Relaxed point defects in AgBa2ScO4 (P4/mmm)

Each is one defect in a periodic cell, named by the atoms that it adds and removes. Nearby atoms may have rearranged, and its site needn't be the most stable one. Unless it was free, the lattice is the bulk crystal's, which may come from another functional.

One O vacancy (Ag8Ba16O31Sc8, charge +2), loosely relaxed in r2SCAN:
63
Lattice="-8.243 -8.243 0 8.243 -8.243 0 0 -8.243 8.4103" pbc="T T T"
Ag -4.12 -12.335 0
Ag 4.121 -12.336 0
Ag 0.001 -16.413 0.052
Ag 0.001 -12.432 0.051
O -4.122 -12.334 2.009
O 4.14 -12.338 2.01
O -4.104 -8.268 2.009
O 0.009 -8.266 1.972
O 4.12 -8.274 2.007
O 0.009 -4.102 1.975
O 0.01 -16.286 2.082
O 0.007 -12.559 2.08
Ba -2.193 -14.426 2.233
Ba 2.195 -14.426 2.226
Ba -6.166 -10.33 2.315
Ba -2.08 -10.271 2.313
Ba 2.075 -10.273 2.31
Ba 6.165 -10.334 2.315
Ba -2.05 -6.181 2.316
Ba 2.047 -6.183 2.313
O 0.001 -18.516 4.207
Sc 0.001 -16.584 4.206
Sc -4.123 -16.47 4.2
Sc 4.126 -16.471 4.207
O -2.019 -16.28 4.202
O 2.021 -16.277 4.203
O -4.218 -14.424 4.201
O 4.218 -14.425 4.209
O -2.018 -12.573 4.204
O 2.02 -12.576 4.203
Sc -4.123 -12.378 4.2
Sc 4.125 -12.378 4.206
O -6.19 -12.329 4.203
Sc 0.001 -12.264 4.205
O 6.191 -12.328 4.206
O -4.119 -10.303 4.203
O 0.002 -10.332 4.203
O 4.121 -10.303 4.203
O -2.05 -8.277 4.203
O 2.053 -8.276 4.203
Sc 0.001 -8.24 4.204
O 0.001 -6.181 4.203
Sc 0.001 -4.122 4.206
Ba -2.078 -18.574 6.095
Ba 2.086 -18.577 6.094
Ba -6.194 -14.423 6.094
Ba 6.201 -14.424 6.094
Ba -2.075 -10.272 6.092
Ba 2.082 -10.271 6.093
Ba -2.187 -14.425 6.169
Ba 2.193 -14.424 6.18
O -0.006 -16.283 6.328
O -0.005 -12.555 6.329
O -0.006 -20.583 6.436
O -4.137 -16.51 6.398
O 4.126 -16.515 6.399
O -4.137 -12.338 6.4
O 4.124 -12.332 6.4
O -0.007 -8.262 6.436
Ag -4.122 -16.517 8.409
Ag 4.122 -16.516 8.409
Ag 0.003 -16.414 8.357
Ag 0.003 -12.433 8.359

One Ag vacancy (Ag7Ba16O32Sc8, charge -1), relaxed in r2SCAN:
63
Lattice="-8.243 -8.243 0 8.243 -8.243 0 0 -8.243 8.4103" pbc="T T T"
Ag -0.001 -12.378 0.001
Ag -4.135 -8.243 0
Ag 0 -8.244 0
Ag 4.135 -8.242 0.001
Ag -4.123 -4.121 0
Ag 0.001 -4.107 0
Ag 4.123 -4.121 0
O -4.107 -12.368 2.006
O 0.008 -12.406 2.004
O 4.137 -12.362 2.006
O -4.162 -8.243 2.004
O 0.016 -8.244 1.994
O 4.163 -8.243 2.004
O 0.009 -4.077 2.004
O 0.013 -16.484 2.112
Ba -2.013 -14.475 2.313
Ba 2.006 -14.475 2.319
Ba -6.237 -10.253 2.32
Ba -2.064 -10.307 2.34
Ba 2.057 -10.304 2.333
Ba 6.23 -10.253 2.315
Ba -2.065 -6.179 2.345
Ba 2.058 -6.183 2.336
O -2.073 -16.485 4.244
Sc 0 -16.485 4.157
O -4.121 -14.427 4.205
O 0 -14.412 4.248
O 4.12 -14.426 4.206
O -6.184 -12.366 4.204
Sc -4.122 -12.365 4.204
O -2.06 -12.367 4.205
Sc 0 -12.364 4.205
O 2.059 -12.362 4.204
Sc 4.122 -12.364 4.205
O 6.183 -12.361 4.206
O -4.122 -10.302 4.204
O 0.001 -10.316 4.161
O 4.121 -10.302 4.205
Sc -4.121 -8.243 4.205
O -2.074 -8.243 4.156
O 2.073 -8.243 4.167
Sc 4.122 -8.243 4.205
O 0.001 -6.17 4.16
Sc 0 -4.122 4.206
O 0 -18.559 4.251
O 2.074 -16.485 4.254
Sc 0 -8.243 4.253
Ba -2.058 -18.545 6.075
Ba 2.065 -18.549 6.069
Ba -6.23 -14.473 6.094
Ba 6.236 -14.474 6.087
Ba -2.056 -14.425 6.074
Ba 2.062 -14.421 6.07
Ba -2.007 -10.254 6.088
Ba 2.013 -10.255 6.095
O -0.013 -8.243 6.297
O -0.009 -20.651 6.407
O -4.164 -16.485 6.406
O -0.016 -16.486 6.416
O 4.162 -16.485 6.406
O -4.136 -12.366 6.404
O 4.106 -12.361 6.404
O -0.009 -12.321 6.406

One Ba vacancy (Ag8Ba15O32Sc8, charge -2), loosely relaxed in r2SCAN:
63
Lattice="-8.243 -8.243 0 8.243 -8.243 0 0 -8.243 8.4103" pbc="T T T"
Ag -0.022 -12.348 0.004
Ag 4.144 -12.341 0.003
Ag -4.099 -8.27 0.002
Ag 8.222 -8.264 0.002
Ag 0.014 -8.235 0.009
Ag 4.109 -8.231 0.008
Ag 0.014 -4.133 0.008
Ag 4.11 -4.135 0.009
O -0.133 -16.635 1.994
O -4.12 -12.381 2.022
O -0.137 -12.219 1.996
O 4.278 -12.227 1.994
O -3.969 -8.386 1.992
O 0.028 -8.236 2.022
O 4.121 -8.23 2.021
O 0.025 -4.133 2.021
Ba -2.048 -14.43 2.334
Ba -6.187 -10.29 2.327
Ba -2.063 -10.302 2.325
Ba 2.055 -10.323 2.323
Ba 6.183 -10.303 2.328
Ba -2.081 -6.187 2.329
Ba 2.06 -6.183 2.358
Sc 0.03 -16.456 4.078
Sc 0.031 -12.397 4.082
Sc 4.092 -12.397 4.073
Sc -4.152 -8.214 4.072
Sc -0.003 -20.605 4.218
O -0.006 -18.547 4.223
O 2.062 -16.584 4.238
Sc -4.117 -16.491 4.217
O -2.06 -16.495 4.219
O -4.122 -14.426 4.208
O -0.092 -14.426 4.239
O 4.218 -14.427 4.241
O -6.182 -12.364 4.204
Sc -4.118 -12.362 4.22
O -2.06 -12.357 4.217
O 6.183 -12.361 4.218
O 2.063 -12.271 4.236
O -4.115 -10.304 4.219
O -0.006 -10.305 4.22
O 4.128 -10.307 4.217
O -2.061 -8.25 4.218
Sc -0.004 -8.247 4.219
O 2.062 -8.246 4.204
O 0.001 -6.183 4.202
Ba 2.062 -14.426 5.907
Ba -2.057 -18.549 6.047
Ba -2.057 -10.3 6.046
Ba 2.065 -18.505 6.066
Ba -6.183 -14.426 6.118
Ba -2.014 -14.429 6.055
Ba 6.143 -14.426 6.066
Ba 2.063 -10.348 6.065
O 0.014 -20.637 6.407
O -4.156 -16.468 6.404
O -0.003 -16.486 6.42
O 4.111 -16.484 6.419
O -4.154 -12.387 6.406
O -0.006 -12.366 6.419
O 4.113 -12.366 6.42
O 0.016 -8.217 6.406

One Sc vacancy (Ag8Ba16O32Sc7, charge -2, atomic moments summing to 0.9 μB), loosely relaxed in r2SCAN:
63
Lattice="-8.243 -8.243 0 8.243 -8.243 0 0 -8.243 8.4103" pbc="T T T"
Ag 0.008 -8.243 0.155
O 0.002 -16.487 1.785
O -4.103 -12.377 2.007
O 0.007 -12.335 2
O 4.144 -12.349 2.007
O -4.073 -8.245 1.998
O 4.104 -8.245 2.008
O 0.009 -4.149 2.001
O 0.029 -8.242 2.123
Ba -2.082 -10.338 2.328
Ba 2.079 -10.333 2.329
Ba 2.082 -6.153 2.332
Ba -2.082 -6.148 2.332
Ba -1.928 -14.555 2.395
Ba 1.917 -14.551 2.39
Ba -6.326 -10.18 2.394
Ba 6.318 -10.175 2.4
O 0.001 -18.622 4.205
O -2.143 -16.486 4.226
O 2.147 -16.486 4.18
O -4.138 -14.426 4.212
O 0.001 -14.351 4.201
O 4.14 -14.426 4.193
O -6.179 -12.383 4.2
Sc -4.121 -12.364 4.204
Sc 4.122 -12.365 4.2
O 6.181 -12.383 4.208
O -2.063 -12.345 4.205
Sc 0.001 -12.343 4.202
O 2.064 -12.346 4.198
O -4.102 -10.303 4.194
O 0.001 -10.303 4.204
O 4.104 -10.303 4.212
Sc -4.094 -8.243 4.198
O -2.059 -8.243 4.191
Sc 0.001 -8.243 4.205
O 2.062 -8.243 4.216
Sc 4.097 -8.243 4.207
O 0.001 -6.183 4.202
Sc 0.001 -4.144 4.205
Ba -1.915 -18.423 6.014
Ba 1.929 -18.416 6.008
Ba 1.93 -14.554 6.008
Ba -1.914 -14.549 6.013
Ba -6.159 -14.39 6.076
Ba 6.163 -14.396 6.074
Ba -2.079 -10.332 6.074
Ba 2.083 -10.339 6.076
O -0.027 -8.243 6.286
O -0.006 -20.637 6.405
O -4.168 -16.485 6.407
O 4.141 -16.485 6.398
O -4.14 -12.353 6.399
O 4.102 -12.378 6.399
O -0.005 -12.337 6.405
O 0.001 -16.486 6.624
Ag -0.004 -8.243 8.254
Ag 0.001 -20.607 8.408
Ag 4.122 -20.597 8.408
Ag -4.12 -16.487 8.408
Ag 4.122 -16.485 8.408
Ag 0.002 -12.364 8.408
Ag 4.123 -12.375 8.408

One interstitial O atom (Ag8Ba16O33Sc8, charge -2), loosely relaxed in r2SCAN:
65
Lattice="-8.243 -8.243 0 8.243 -8.243 0 0 -8.243 8.4103" pbc="T T T"
Ag -0.009 -12.332 0
Ag -4.018 -8.268 0
Ag 4.088 -8.222 0
Ag 4.117 -4.122 -0.001
O -4.112 -12.357 2.006
O 4.13 -12.352 2.007
O 0.009 -12.341 2.008
O 0.036 -8.223 2.01
O 4.099 -8.22 2.01
O 0.012 -4.107 2.006
O -0.153 -16.56 2.062
O -3.96 -8.305 2.063
Ba 2.062 -14.472 2.215
Ba -2.072 -14.437 2.336
Ba -2.07 -10.279 2.323
Ba 6.188 -10.279 2.327
Ba -6.184 -10.245 2.274
Ba -2.056 -6.192 2.343
Ba 2.055 -10.279 2.359
Ba 2.058 -6.179 2.395
Sc 0.005 -20.601 4.231
O -0.002 -18.543 4.229
O -2.061 -16.472 4.204
Sc -0.009 -16.483 4.155
O 2.06 -16.502 4.156
O -4.104 -14.418 4.201
O -0.017 -14.418 4.206
O 4.137 -14.418 4.211
Sc -4.127 -12.358 4.23
O -2.061 -12.359 4.203
Sc 0.006 -12.358 4.179
Sc 4.116 -12.358 4.179
O 6.182 -12.359 4.204
O -6.183 -12.3 4.158
O 2.061 -12.303 4.249
O -4.12 -10.299 4.222
O -0.006 -10.299 4.185
O 4.126 -10.3 4.179
Sc -4.113 -8.238 4.156
O -2.061 -8.234 4.203
O -0.018 -6.175 4.197
Sc -4.112 -16.484 4.254
O 2.061 -8.257 4.252
Sc -0.008 -8.238 4.252
Ba 2.061 -14.421 6.013
Ba -2.063 -18.521 6.08
Ba 2.065 -18.521 6.058
Ba -2.048 -14.436 6.069
Ba 6.177 -14.434 6.064
Ba -2.054 -10.278 6.082
Ba 2.06 -10.244 6.124
Ba -6.185 -14.472 6.192
O -3.969 -16.559 6.347
O -0.163 -8.305 6.345
O -0.009 -20.595 6.403
O 0.021 -16.463 6.399
O 4.084 -16.465 6.399
O -0.011 -12.354 6.403
O -4.131 -12.343 6.402
O 4.109 -12.349 6.403
Ag 4.128 -20.576 8.409
Ag 0.031 -16.466 8.409
Ag 8.137 -16.51 8.409
O -6.183 -15.649 8.409
Ag 0.004 -12.365 8.409

One interstitial O atom (Ag8Ba16O33Sc8, charge -1, atomic moments summing to 0.8 μB), loosely relaxed in r2SCAN:
65
Lattice="-8.243 -8.243 0 8.243 -8.243 0 0 -8.243 8.4103" pbc="T T T"
Ag 0.002 -12.333 -0.001
Ag -3.975 -8.224 0
Ag 4.088 -8.223 0
Ag 0.004 -4.113 -0.001
O -0.184 -16.473 2.027
O 4.121 -12.351 2.004
O -4.119 -12.341 2.004
O 0.011 -12.347 2.004
O -3.963 -8.229 2.033
O 0.039 -8.223 2.014
O 4.085 -8.224 2.017
O 0.01 -4.102 2.005
Ba 2.06 -14.493 2.231
Ba -6.183 -10.218 2.244
Ba -2.07 -14.411 2.339
Ba -2.058 -10.286 2.345
Ba 6.178 -10.287 2.342
Ba -2.054 -6.166 2.34
Ba 2.053 -10.29 2.358
Ba 2.055 -6.157 2.368
O 2.059 -16.476 4.111
Sc 0.015 -20.593 4.213
O -0.004 -18.53 4.205
Sc -4.11 -16.471 4.221
O -2.061 -16.463 4.204
Sc -0.012 -16.471 4.188
O -4.129 -14.411 4.206
O 0.007 -14.411 4.201
O 4.116 -14.411 4.203
Sc -4.137 -12.35 4.212
O -2.061 -12.354 4.203
Sc 0.014 -12.351 4.196
Sc 4.106 -12.35 4.195
O 6.182 -12.354 4.204
O -6.182 -12.331 4.193
O 2.06 -12.331 4.213
O -4.118 -10.286 4.205
O -0.004 -10.287 4.202
O 4.124 -10.287 4.203
Sc -4.109 -8.228 4.176
O -2.061 -8.218 4.204
Sc -0.014 -8.228 4.233
O 0.005 -6.168 4.206
O 2.062 -8.234 4.297
Ba 2.065 -18.532 6.046
Ba 2.063 -14.4 6.041
Ba -2.054 -18.529 6.066
Ba -2.049 -14.409 6.066
Ba 6.176 -14.408 6.069
Ba -2.063 -10.286 6.06
Ba -6.185 -14.491 6.176
Ba 2.058 -10.219 6.166
O -0.001 -20.593 6.405
O -3.939 -16.472 6.381
O 0.035 -16.466 6.393
O 4.081 -16.466 6.395
O -4.134 -12.346 6.405
O -0.004 -12.34 6.404
O 4.111 -12.344 6.403
O -0.16 -8.229 6.376
Ag -4.125 -20.598 8.409
Ag 4.118 -20.576 8.409
Ag 0.033 -16.467 8.409
Ag 8.096 -16.467 8.409
O -6.183 -16.389 8.408

One interstitial Ag atom (Ag9Ba16O32Sc8, charge +1), loosely relaxed in r2SCAN:
65
Lattice="-8.243 -8.243 0 8.243 -8.243 0 0 -8.243 8.4103" pbc="T T T"
Ag -4.114 -12.37 0.045
Ag -0.008 -12.355 0.046
Ag 4.127 -12.358 0.045
Ag 4.12 -8.245 0
Ag -0.009 -4.131 0.045
Ag -6.156 -8.246 0.868
O 0.023 -16.493 1.899
O -4.09 -8.248 1.888
O 0.034 -8.245 2.006
O 4.107 -8.245 2.006
O -4.116 -12.416 2.056
O 0.007 -12.309 2.057
O 4.125 -12.316 2.057
O 0.006 -4.178 2.057
Ba 6.188 -10.336 2.349
Ba -2.051 -14.398 2.354
Ba -2.068 -10.332 2.353
Ba 2.052 -10.252 2.358
Ba -2.069 -6.159 2.356
Ba 2.052 -6.237 2.366
Ba 2.05 -14.101 2.464
Ba -6.192 -10.633 2.474
O -2.015 -16.489 4.115
O 2.062 -16.486 4.093
O -2.107 -8.246 4.124
O 0.025 -18.568 4.233
Sc -4.081 -16.487 4.196
Sc 0.037 -16.488 4.217
Sc 4.087 -16.488 4.233
O -4.097 -14.437 4.228
O 0.029 -14.408 4.231
O 4.09 -14.409 4.232
O -4.15 -10.323 4.232
O -0.023 -10.294 4.236
O 4.144 -10.295 4.227
Sc -0.038 -8.245 4.196
O -0.025 -6.196 4.236
Sc -0.019 -20.648 4.306
O -6.183 -12.442 4.299
Sc -4.103 -12.401 4.303
O -2.062 -12.365 4.252
O 6.181 -12.365 4.253
Sc -0.02 -12.328 4.305
O 2.06 -12.292 4.298
Sc 4.141 -12.331 4.302
O 2.06 -8.245 4.265
Ba 2.062 -18.562 6.126
Ba -2.013 -18.536 6.081
Ba -6.177 -14.456 6.1
Ba -2.008 -14.437 6.075
Ba 2.059 -14.416 6.134
Ba 6.145 -14.439 6.084
Ba -2.098 -10.294 6.085
Ba 2.067 -10.273 6.102
O -3.956 -16.487 6.34
O -0.202 -8.245 6.349
O -0.018 -20.633 6.45
O 0.034 -16.489 6.387
O 4.062 -16.488 6.391
O -4.127 -12.393 6.449
O -0.015 -12.34 6.449
O 4.115 -12.338 6.448
Ag -3.756 -16.488 8.311
Ag 7.931 -16.49 8.325
Ag 0.001 -16.488 8.409

One interstitial Ba atom (Ag8Ba17O32Sc8, charge +2), relaxed in r2SCAN:
65
Lattice="-8.243 -8.243 0 8.243 -8.243 0 0 -8.243 8.4103" pbc="T T T"
O -3.929 -12.406 1.703
O -0.03 -16.536 1.947
O 0.066 -12.404 1.938
O -4.174 -8.28 1.945
O 4.066 -8.284 1.946
O -0.035 -4.165 1.917
O 4.067 -12.405 1.955
O -0.03 -8.279 1.95
Ba 2.028 -14.441 2.242
Ba 2.027 -10.37 2.247
Ba 6.106 -10.35 2.244
Ba -2.136 -6.22 2.248
Ba -2.083 -14.505 2.307
Ba -2.081 -10.304 2.308
Ba -6.271 -10.194 2.377
Ba 1.967 -6.379 2.381
O -6.203 -12.406 4.029
O -0.036 -18.585 4.137
O -2.112 -16.526 4.135
Sc -0.074 -16.528 4.115
O 2.006 -16.53 4.136
O -4.172 -14.465 4.124
O -0.035 -14.472 4.135
O -2.093 -12.406 4.148
O 6.154 -12.406 4.124
O -4.171 -10.349 4.122
O -0.038 -10.345 4.14
Sc -4.158 -8.286 4.136
O -2.113 -8.286 4.139
Sc -0.074 -8.292 4.126
O 2.006 -8.283 4.142
Sc 4.086 -8.284 4.141
O -0.036 -6.231 4.141
Sc -0.034 -4.165 4.101
O 4.072 -14.468 4.156
Sc -4.148 -12.407 4.191
Sc -0.035 -12.408 4.183
Sc 4.098 -12.406 4.153
O 4.075 -10.344 4.153
O 2.039 -12.406 4.259
Ba 1.961 -14.632 5.898
Ba 1.966 -10.183 5.896
Ba 2.019 -18.596 6.037
Ba -2.061 -18.522 5.961
Ba -6.223 -14.453 6.043
Ba -2.113 -14.474 6.031
Ba 6.179 -14.528 5.963
Ba -2.118 -10.336 6.035
O 0.021 -20.646 6.348
O -4.192 -16.518 6.335
O -0.053 -16.516 6.328
O 4.048 -16.53 6.336
O -4.203 -12.403 6.326
O -0.054 -8.292 6.329
O -0.075 -12.406 6.361
O 4.263 -12.394 6.51
Ag -2.572 -20.638 8.301
Ag 0.072 -20.648 8.349
Ag -4.191 -16.568 8.346
Ag -0.036 -16.51 8.345
Ag 4.049 -16.479 8.346
Ag -4.174 -12.405 8.346
Ag -0.379 -12.403 8.347
Ba 2.719 -12.422 8.339
Ag -0.042 -8.298 8.344

One interstitial Ba atom (Ag8Ba17O32Sc8, charge +1, atomic moments summing to 0.6 μB), loosely relaxed in r2SCAN:
65
Lattice="-8.243 -8.243 0 8.243 -8.243 0 0 -8.243 8.4103" pbc="T T T"
O -0.04 -16.533 1.946
O -4.116 -12.409 1.866
O 4.087 -12.404 1.945
O -4.173 -8.298 1.943
O -0.04 -8.279 1.947
O 4.07 -8.27 1.944
O -0.05 -4.164 1.918
O 0.149 -12.404 1.966
Ba 2.044 -14.425 2.244
Ba 2.044 -10.385 2.241
Ba -2.078 -14.509 2.303
Ba 6.107 -10.367 2.273
Ba -2.079 -10.302 2.303
Ba -2.138 -6.201 2.276
Ba -6.287 -10.201 2.394
Ba 1.955 -6.369 2.4
O -0.039 -18.584 4.137
O -2.114 -16.528 4.135
Sc -0.076 -16.528 4.125
O 2.005 -16.528 4.14
O -4.174 -14.472 4.142
O -0.04 -14.474 4.136
O 4.07 -14.47 4.136
O -6.213 -12.406 4.059
Sc -4.158 -12.407 4.088
O -2.092 -12.405 4.108
Sc -0.03 -12.408 4.128
O -4.175 -10.342 4.141
O -0.04 -10.342 4.137
O 4.07 -10.343 4.136
Sc -4.159 -8.284 4.142
O -2.114 -8.286 4.136
Sc -0.076 -8.289 4.128
O 2.004 -8.286 4.143
Sc 4.084 -8.286 4.143
O -0.041 -6.233 4.138
O 2.031 -12.405 4.231
Sc 4.088 -12.407 4.214
O 6.153 -12.405 4.157
Sc -0.028 -4.165 4.153
Ba 1.952 -14.608 5.884
Ba 1.954 -10.204 5.89
Ba 2.041 -18.622 6.04
Ba -2.063 -18.529 5.968
Ba 6.177 -14.522 5.967
Ba -6.203 -14.431 6.037
Ba -2.125 -14.447 6
Ba -2.129 -10.363 6.002
O 0.129 -20.649 6.311
O -4.186 -16.542 6.336
O -0.053 -16.514 6.33
O 4.055 -16.507 6.337
O -4.162 -12.405 6.324
O -0.054 -8.296 6.33
O -0.093 -12.404 6.353
O 4.141 -12.401 6.409
Ag -2.545 -20.644 8.321
Ag 0.144 -20.647 8.345
Ag -4.19 -16.584 8.344
Ag -0.043 -16.509 8.344
Ag 4.051 -16.464 8.345
Ag -4.151 -12.403 8.34
Ag -0.357 -12.403 8.344
Ba 2.738 -12.408 8.34
Ag -0.044 -8.3 8.343

One interstitial Sc atom (Ag8Ba16O32Sc9, charge +3), loosely relaxed in r2SCAN:
65
Lattice="-8.243 -8.243 0 8.243 -8.243 0 0 -8.243 8.4103" pbc="T T T"
Ag -4.14 -8.23 0.009
Ag -3.94 -11.939 0.096
Ag 4.353 -8.682 0.135
O -0.243 -16.663 1.847
Ba 2.009 -14.4 1.882
O -0.177 -12.243 1.897
O -0.05 -8.295 1.942
O -0.01 -4.116 1.877
O 4.106 -12.6 2.021
O -4.147 -8.014 2.033
O -4.092 -12.292 2.06
O 4.188 -8.322 2.093
Ba -1.965 -6.184 2.192
Ba -2.242 -14.397 2.258
Ba 6.107 -10.52 2.285
Ba -6.224 -10.377 2.265
Ba 2.039 -10.276 2.281
Ba -2.12 -10.162 2.301
Ba 2.042 -6.169 2.426
Sc -0.135 -16.575 3.82
O -0.15 -14.452 3.894
O 1.954 -12.613 3.946
Sc -0.107 -12.297 3.941
O 1.916 -16.274 3.958
Sc 4.04 -16.405 4.147
Sc -0.008 -20.613 4.227
O -0.036 -18.544 4.203
O -4.134 -14.424 4.207
Sc 4.04 -12.464 4.211
O 6.112 -12.519 4.161
O -6.207 -12.35 4.165
Sc -4.15 -12.316 4.247
O 4.03 -10.412 4.189
O -0.018 -10.316 4.199
O -4.226 -10.206 4.188
O 2.047 -8.26 4.158
Sc 4.109 -8.293 4.231
Sc -0.005 -8.244 4.169
O -2.134 -8.112 4.16
O 0.037 -6.183 4.158
O -2.084 -12.338 4.299
O -2.065 -16.517 4.366
O 3.693 -14.449 4.853
Sc 1.474 -14.441 5.02
Ba -2.036 -14.419 6.041
Ba -2.12 -10.259 6.046
Ba -2.136 -18.602 6.054
Ba 2.043 -18.443 6.057
Ba 6.333 -14.453 6.051
Ba -6.156 -14.441 6.087
Ba 2.026 -10.364 6.056
O -0.033 -20.611 6.324
O 0.543 -12.887 6.267
O -0.011 -8.231 6.298
O -4.185 -16.553 6.416
O -4.166 -12.304 6.4
O 4.224 -16.667 6.547
O 0.823 -15.835 6.47
O 4.162 -12.206 6.5
Ba 3.043 -14.468 7.386
Ag -0.112 -20.537 8.315
Ag 0.18 -12.604 8.271
Ag -0.123 -8.33 8.28
Ag 0.258 -16.226 8.378
Ag -4.137 -12.385 8.405

One interstitial Sc atom (Ag8Ba16O32Sc9, charge +4, atomic moments summing to 0.9 μB), loosely relaxed in r2SCAN:
65
Lattice="-8.243 -8.243 0 8.243 -8.243 0 0 -8.243 8.4103" pbc="T T T"
Ag 4.084 -12.382 0.003
Ag -4.161 -8.236 0.006
Ag -3.939 -11.935 0.095
Ag 4.305 -8.682 0.1
O -0.184 -16.638 1.84
O -0.177 -12.226 1.842
Ba 2.041 -14.428 1.877
O -0.051 -8.291 1.919
O -0.051 -4.087 1.919
O 4.058 -12.582 2.032
O -4.185 -8.036 2.035
O -4.066 -12.296 2.059
O 4.179 -8.319 2.064
Ba -2.248 -14.428 2.229
Ba -2.001 -6.188 2.21
Ba 6.094 -10.487 2.278
Ba -6.195 -10.36 2.276
Ba 2.052 -10.256 2.276
Ba -2.145 -10.131 2.277
Ba 2.06 -6.189 2.449
Sc -0.134 -16.571 3.815
Sc -0.132 -12.291 3.817
O -0.123 -14.431 3.886
O 1.914 -16.292 4.042
O 1.916 -12.571 4.043
O 0.024 -6.187 4.131
O -0.036 -18.538 4.205
Sc 4.043 -16.415 4.209
O -4.123 -14.429 4.197
O 6.102 -12.507 4.153
Sc 4.043 -12.445 4.221
O -6.201 -12.346 4.155
Sc -4.138 -12.323 4.224
O 4.029 -10.397 4.185
O -0.034 -10.324 4.205
O -4.214 -10.218 4.181
O 2.041 -8.271 4.155
Sc 4.104 -8.292 4.222
Sc -0.012 -8.247 4.191
O -2.141 -8.111 4.151
Sc -0.012 -4.127 4.195
O -2.067 -16.51 4.34
O -2.066 -12.348 4.335
O 3.699 -14.431 4.824
Sc 1.519 -14.432 4.986
Ba -2.141 -18.613 6.037
Ba -2.067 -14.43 6.035
Ba 6.351 -14.436 6.036
Ba -2.145 -10.238 6.038
Ba 2.051 -18.521 6.056
Ba -6.161 -14.433 6.052
Ba 2.05 -10.329 6.058
O -0.02 -20.626 6.297
O -0.018 -8.236 6.296
O -4.181 -16.545 6.412
O -4.181 -12.309 6.408
O 4.171 -16.672 6.503
O 0.712 -15.743 6.487
O 0.712 -13.117 6.485
O 4.172 -12.19 6.497
Ba 3.063 -14.436 7.375
Ag -0.108 -20.537 8.275
Ag -0.108 -8.326 8.274
Ag 0.264 -16.192 8.391
Ag 0.261 -12.676 8.39

O in place of one Ag atom (Ag7Ba16O33Sc8, charge +1), loosely relaxed in r2SCAN:
64
Lattice="-8.243 -8.243 0 8.243 -8.243 0 0 -8.243 8.4103" pbc="T T T"
Ag -0.013 -12.335 0.012
Ag -4.076 -8.243 0.013
Ag -0.012 -8.243 0.015
Ag 4.084 -8.241 0.024
Ag -0.012 -4.153 0.012
Ag 4.106 -4.12 -0.001
O -4.126 -12.354 2.003
O -0.011 -12.354 2.018
O 4.119 -12.374 2.003
O -4.109 -8.244 2.024
O 0.009 -8.245 2.026
O 4.091 -8.243 2.036
O -0.011 -4.135 2.019
O -0.125 -16.48 2.142
Ba -2.038 -14.464 2.325
Ba 1.983 -14.484 2.3
Ba -2.101 -10.333 2.341
Ba 2.067 -10.338 2.335
Ba 6.206 -10.263 2.328
Ba -6.257 -10.247 2.3
Ba -2.1 -6.155 2.338
Ba 2.069 -6.148 2.343
Sc -0.007 -8.243 4.078
Sc -0.006 -20.611 4.218
O -0.017 -18.556 4.239
Sc -0.008 -16.486 4.23
O 2.062 -16.487 4.214
Sc 4.123 -16.486 4.215
O -4.14 -14.423 4.205
O -0.017 -14.415 4.24
O 4.122 -14.429 4.206
Sc -4.137 -12.362 4.19
O -2.071 -12.359 4.21
Sc -0.007 -12.361 4.217
O 2.05 -12.38 4.184
Sc 4.107 -12.367 4.182
O 6.172 -12.371 4.21
O -6.193 -12.343 4.185
O -4.12 -10.3 4.209
O 4.103 -10.305 4.204
Sc 4.094 -8.242 4.227
O -0.009 -6.192 4.247
O -2.088 -16.484 4.265
O -0.009 -10.294 4.251
O -2.044 -8.241 4.296
O 2.03 -8.246 4.293
Ba -2.069 -18.56 6.081
Ba 2.061 -18.546 6.077
Ba -6.184 -14.405 6.114
Ba -2.069 -14.411 6.083
Ba 2.062 -14.425 6.073
Ba 6.156 -14.402 6.099
Ba -2.083 -10.322 6.097
Ba 2.06 -10.323 6.118
O -0.013 -20.616 6.419
O -4.102 -16.485 6.419
O -0.003 -16.485 6.429
O 4.105 -16.484 6.428
O -4.144 -12.358 6.401
O -0.011 -12.358 6.418
O 4.099 -12.37 6.401
O -0.098 -8.228 6.551
O -7.374 -16.486 7.566
Ag 4.107 -20.608 8.409

O in place of one Ag atom (Ag7Ba16O33Sc8, charge -1), loosely relaxed in r2SCAN:
64
Lattice="-8.243 -8.243 0 8.243 -8.243 0 0 -8.243 8.4103" pbc="T T T"
Ag 0.015 -12.37 -0.001
Ag -0.008 -8.252 0.031
Ag 4.078 -8.255 0.006
Ag -4.098 -8.246 0.013
Ag 0.009 -4.13 -0.001
O -4.117 -12.379 1.995
O 0.032 -12.399 2.004
O 4.126 -12.37 1.998
O 0.001 -8.264 2.032
O 4.115 -8.251 2.019
O -4.105 -8.244 2.02
O 0.026 -4.081 2.002
O 0.053 -16.49 2.177
Ba -1.97 -14.519 2.289
Ba 2.014 -14.494 2.329
Ba 2.087 -10.342 2.342
Ba -6.243 -10.239 2.318
Ba 6.268 -10.231 2.289
Ba 2.077 -6.165 2.344
Ba -2.083 -10.332 2.358
Ba -2.094 -6.156 2.351
Sc -0.006 -8.248 4.137
O -2.075 -16.496 4.234
Sc 0.01 -16.491 4.188
Sc 4.126 -16.49 4.247
O -4.134 -14.434 4.2
O 4.131 -14.428 4.202
O -6.179 -12.373 4.198
Sc -4.112 -12.372 4.176
O -2.057 -12.404 4.158
Sc -0.001 -12.371 4.212
O 2.064 -12.369 4.205
Sc 4.132 -12.367 4.218
Sc 8.241 -12.369 4.21
O 6.186 -12.327 4.165
O -4.124 -10.31 4.19
O 0.005 -10.314 4.189
O 4.1 -10.303 4.21
Sc 4.119 -8.247 4.21
O -0.008 -6.179 4.16
O 0.017 -18.564 4.268
O 2.083 -16.491 4.256
O 0.013 -14.417 4.26
O -2.052 -8.25 4.255
O 2.047 -8.244 4.261
Ba -2.051 -14.435 6.05
Ba 2.068 -18.554 6.081
Ba -2.047 -18.546 6.061
Ba 6.229 -14.485 6.134
Ba -6.177 -14.424 6.088
Ba 2.064 -14.434 6.078
Ba -2.043 -10.291 6.11
Ba 2.043 -10.297 6.099
O -0.003 -20.656 6.404
O -4.127 -16.491 6.419
O 4.041 -16.499 6.409
O -4.122 -12.377 6.394
O 4.118 -12.353 6.398
O -0.013 -12.346 6.404
O 0.155 -8.205 6.381
O -0.015 -16.485 6.454
O -0.939 -8.285 7.428
Ag -4.12 -12.378 8.405
Ag 4.127 -12.367 8.403
